Relaxed surfaces of NaCuNi17Sn5In36 (P1)

Miller indices refer to the conventional cell with roughly a = 12.9 Å, b = 13.0 Å, c = 8.0 Å, alpha = 89.6°, beta = 90.0°, gamma = 119.8°. A slab's termination, or an adsorbate's site, needn't be the most stable one. Unless it was free, the lattice is the bulk crystal's, which may come from another functional.

A (010) slab (1 Cu, 36 In, 1 Na, 17 Ni and 5 Sn atoms), relaxed in RPBE with the first 20 atoms held:
60
Lattice="8.192 0 0 -0.0108 13.251 0 0 0 25.4796" pbc="T T F"
In 5.546 0.011 11.276
In 6.979 3.294 11.28
Sn 0.249 13.208 11.272
In 7.04 9.927 11.353
In 1.557 4.938 12.224
In 1.546 8.29 12.247
Ni 3.7 6.669 12.404
In 3.746 2.157 12.465
In 3.777 11.089 12.548
Ni 0.943 2.289 12.595
In 6.501 6.592 12.636
Ni 0.989 10.915 12.674
Ni 7.586 4.299 13.763
Ni 7.571 8.892 13.843
In 2.016 13.249 13.778
In 4.762 4.46 13.868
Sn 4.791 8.755 13.937
Cu 4.88 0.004 14.075
In 7.038 1.704 14.231
In 7.078 11.536 14.259
Na 4.079 9.883 7.226
In 4.168 3.546 7.383
In 2.71 6.682 7.524
In 5.763 6.7 7.589
In 0.719 8.873 8.065
In 0.824 4.441 8.313
In 7.113 1.661 8.424
In 7.033 11.589 8.46
In 3.817 13.217 8.707
Ni 0.961 13.2 8.824
Ni 6.4 4.351 8.89
Ni 6.422 8.96 8.974
In 2.06 2.201 9.902
Ni 4.863 2.343 9.877
In 2.058 10.946 9.934
Sn 7.65 6.682 9.954
Ni 4.892 10.908 9.993
Ni 2.096 6.605 10.246
In 4.155 8.337 10.234
In 4.227 4.985 10.335
In 1.665 3.304 14.97
In 1.65 9.888 15.021
Sn 0.046 6.59 15.055
In 2.991 6.579 15.101
Ni 6.349 13.231 16.12
Ni 3.716 8.87 16.427
Ni 3.694 4.323 16.456
In 6.503 4.385 16.518
In 6.527 8.817 16.623
In 4.632 1.834 16.666
In 4.633 11.374 16.683
Sn 2.139 13.222 16.928
Ni 2.173 2.474 17.35
In 7.841 1.734 17.446
Ni 2.18 10.718 17.382
In 7.835 11.481 17.476
Ni 7.592 6.58 17.552
In 4.707 6.581 17.658
In 1.449 4.937 17.922
In 1.474 8.225 17.918

A (010) slab with O added as an adsorbate (1 Cu, 36 In, 1 Na, 17 Ni, 1 O and 5 Sn atoms), relaxed in RPBE with the first 40 atoms held:
61
Lattice="8.192 0 0 -0.0108 13.251 0 0 0 25.4796" pbc="T T F"
Na 4.079 9.883 5.976
In 4.168 3.546 6.133
In 2.71 6.682 6.274
In 5.763 6.7 6.339
In 0.719 8.873 6.815
In 0.824 4.441 7.063
In 7.113 1.661 7.174
In 7.033 11.589 7.21
In 3.817 13.217 7.457
Ni 6.4 4.351 7.64
Ni 0.961 13.2 7.574
Ni 6.422 8.96 7.724
Ni 4.863 2.343 8.627
In 2.06 2.201 8.652
Sn 7.65 6.682 8.704
In 2.058 10.946 8.684
Ni 4.892 10.908 8.743
Ni 2.096 6.605 8.996
In 4.155 8.337 8.984
In 4.227 4.985 9.085
In 5.546 0.011 10.026
In 6.979 3.294 10.03
Sn 0.249 13.208 10.022
In 7.04 9.927 10.103
In 1.557 4.938 10.974
In 1.546 8.29 10.997
In 3.746 2.157 11.215
Ni 3.7 6.669 11.154
Ni 0.943 2.289 11.345
In 3.777 11.089 11.298
In 6.501 6.592 11.386
Ni 0.989 10.915 11.424
Ni 7.586 4.299 12.513
In 2.016 13.249 12.528
In 4.762 4.46 12.618
Ni 7.571 8.892 12.593
Sn 4.791 8.755 12.687
Cu 4.88 0.004 12.825
In 7.038 1.704 12.981
In 7.078 11.536 13.009
In 1.652 3.345 13.761
Sn 0.031 6.588 13.821
In 1.643 9.842 13.804
In 2.963 6.574 13.881
Ni 6.371 13.231 14.876
Ni 3.755 4.299 15.192
In 6.547 4.35 15.231
Ni 3.782 8.885 15.167
In 6.58 8.842 15.332
In 4.619 1.791 15.413
In 4.616 11.413 15.417
Sn 2.093 13.226 15.595
Ni 2.173 2.443 16.127
Ni 2.173 10.763 16.149
In 7.838 1.759 16.229
In 4.796 6.579 16.339
Ni 7.556 6.572 16.342
In 7.83 11.473 16.259
In 1.896 4.807 17.029
In 1.9 8.378 16.995
O 0.835 6.602 17.556

A (010) slab with O added as an adsorbate (1 Cu, 36 In, 1 Na, 17 Ni, 1 O and 5 Sn atoms), relaxed in RPBE with the first 40 atoms held:
61
Lattice="8.192 0 0 -0.0108 13.251 0 0 0 25.4796" pbc="T T F"
In 1.449 4.937 6.308
In 1.474 8.225 6.312
In 4.707 6.581 6.571
Ni 7.592 6.58 6.677
In 7.841 1.734 6.784
Ni 2.18 10.718 6.848
In 7.835 11.481 6.753
Ni 2.173 2.474 6.88
Sn 2.139 13.222 7.301
In 4.633 11.374 7.547
In 4.632 1.834 7.563
In 6.527 8.817 7.606
In 6.503 4.385 7.711
Ni 3.694 4.323 7.774
Ni 3.716 8.87 7.802
Ni 6.349 13.231 8.109
In 2.991 6.579 9.129
Sn 0.046 6.59 9.175
In 1.65 9.888 9.209
In 1.665 3.304 9.26
In 7.038 1.704 9.999
In 7.078 11.536 9.971
Cu 4.88 0.004 10.155
Sn 4.791 8.755 10.292
In 4.762 4.46 10.362
Ni 7.571 8.892 10.387
Ni 7.586 4.299 10.466
In 2.016 13.249 10.451
Ni 0.943 2.289 11.634
In 6.501 6.592 11.594
Ni 0.989 10.915 11.556
In 3.777 11.089 11.681
In 3.746 2.157 11.764
Ni 3.7 6.669 11.826
In 1.557 4.938 12.005
In 1.546 8.29 11.983
In 7.04 9.927 12.876
In 5.546 0.011 12.954
In 6.979 3.294 12.95
Sn 0.249 13.208 12.958
In 4.204 4.948 13.926
Ni 2.126 6.612 13.971
In 4.213 8.311 13.959
In 1.965 2.384 14.324
Sn 7.698 6.567 14.277
Ni 4.896 10.879 14.266
In 2.072 10.977 14.272
Ni 4.861 2.314 14.362
Ni 6.497 8.878 15.211
Ni 6.391 4.331 15.344
Ni 0.952 13.238 15.406
In 3.7 0.121 15.517
In 7.118 1.653 15.757
In 7.131 11.504 15.948
In 0.811 8.799 16.044
In 0.697 4.418 16.249
O 4.923 11.708 16.156
In 5.74 6.69 16.593
In 2.7 6.589 16.71
In 4.198 3.494 16.904
Na 4.087 9.803 17.076

A (010) slab with CO added as an adsorbate (1 C, 1 Cu, 36 In, 1 Na, 17 Ni, 1 O and 5 Sn atoms), relaxed in RPBE with the first 40 atoms held:
62
Lattice="8.192 0 0 -0.0108 13.251 0 0 0 25.4796" pbc="T T F"
Na 4.079 9.883 5.976
In 4.168 3.546 6.133
In 2.71 6.682 6.274
In 5.763 6.7 6.339
In 0.719 8.873 6.815
In 0.824 4.441 7.063
In 7.113 1.661 7.174
In 7.033 11.589 7.21
In 3.817 13.217 7.457
Ni 6.4 4.351 7.64
Ni 0.961 13.2 7.574
Ni 6.422 8.96 7.724
Ni 4.863 2.343 8.627
In 2.06 2.201 8.652
Sn 7.65 6.682 8.704
In 2.058 10.946 8.684
Ni 4.892 10.908 8.743
Ni 2.096 6.605 8.996
In 4.155 8.337 8.984
In 4.227 4.985 9.085
In 5.546 0.011 10.026
In 6.979 3.294 10.03
Sn 0.249 13.208 10.022
In 7.04 9.927 10.103
In 1.557 4.938 10.974
In 1.546 8.29 10.997
In 3.746 2.157 11.215
Ni 3.7 6.669 11.154
Ni 0.943 2.289 11.345
In 3.777 11.089 11.298
In 6.501 6.592 11.386
Ni 0.989 10.915 11.424
Ni 7.586 4.299 12.513
In 2.016 13.249 12.528
In 4.762 4.46 12.618
Ni 7.571 8.892 12.593
Sn 4.791 8.755 12.687
Cu 4.88 0.004 12.825
In 7.038 1.704 12.981
In 7.078 11.536 13.009
In 1.658 3.307 13.712
In 2.898 6.578 13.771
In 1.643 9.885 13.765
Sn 8.151 6.589 13.927
Ni 6.334 13.23 14.861
Ni 3.686 4.323 15.186
Ni 3.712 8.871 15.158
In 6.473 4.363 15.315
In 4.604 1.823 15.395
In 6.505 8.84 15.412
In 4.605 11.385 15.413
Sn 2.114 13.222 15.668
Ni 2.158 2.468 16.092
Ni 2.164 10.725 16.127
In 7.827 1.732 16.187
In 7.823 11.485 16.217
In 4.6 6.591 16.304
Ni 7.529 6.578 16.561
In 1.456 4.913 16.657
In 1.486 8.251 16.654
C 7.183 6.561 18.305
O 6.989 6.549 19.454

A (010) slab with CO added as an adsorbate (1 C, 1 Cu, 36 In, 1 Na, 17 Ni, 1 O and 5 Sn atoms), relaxed in RPBE with the first 40 atoms held:
62
Lattice="8.192 0 0 -0.0108 13.251 0 0 0 25.4796" pbc="T T F"
In 1.449 4.937 6.308
In 1.474 8.225 6.312
In 4.707 6.581 6.571
Ni 7.592 6.58 6.677
In 7.841 1.734 6.784
Ni 2.18 10.718 6.848
In 7.835 11.481 6.753
Ni 2.173 2.474 6.88
Sn 2.139 13.222 7.301
In 4.633 11.374 7.547
In 4.632 1.834 7.563
In 6.527 8.817 7.606
In 6.503 4.385 7.711
Ni 3.694 4.323 7.774
Ni 3.716 8.87 7.802
Ni 6.349 13.231 8.109
In 2.991 6.579 9.129
Sn 0.046 6.59 9.175
In 1.65 9.888 9.209
In 1.665 3.304 9.26
In 7.038 1.704 9.999
In 7.078 11.536 9.971
Cu 4.88 0.004 10.155
Sn 4.791 8.755 10.292
In 4.762 4.46 10.362
Ni 7.571 8.892 10.387
Ni 7.586 4.299 10.466
In 2.016 13.249 10.451
Ni 0.943 2.289 11.634
In 6.501 6.592 11.594
Ni 0.989 10.915 11.556
In 3.777 11.089 11.681
In 3.746 2.157 11.764
Ni 3.7 6.669 11.826
In 1.557 4.938 12.005
In 1.546 8.29 11.983
In 7.04 9.927 12.876
In 5.546 0.011 12.954
In 6.979 3.294 12.95
Sn 0.249 13.208 12.958
In 4.22 4.988 13.891
Ni 2.095 6.611 13.983
In 4.153 8.334 13.993
Ni 4.851 10.916 14.24
In 2.015 2.229 14.318
Sn 7.652 6.662 14.278
In 2.025 10.928 14.273
Ni 4.824 2.342 14.359
Ni 6.384 4.358 15.34
Ni 6.41 8.946 15.255
In 3.822 13.223 15.415
Ni 0.94 13.201 15.627
In 6.992 11.556 15.736
In 7.081 1.704 15.774
In 0.789 4.433 15.984
In 0.71 8.865 16.132
In 5.716 6.696 16.608
In 2.666 6.681 16.698
In 4.126 3.576 16.837
Na 4.053 9.865 17.012
C 1.337 13.085 17.35
O 1.552 12.982 18.495
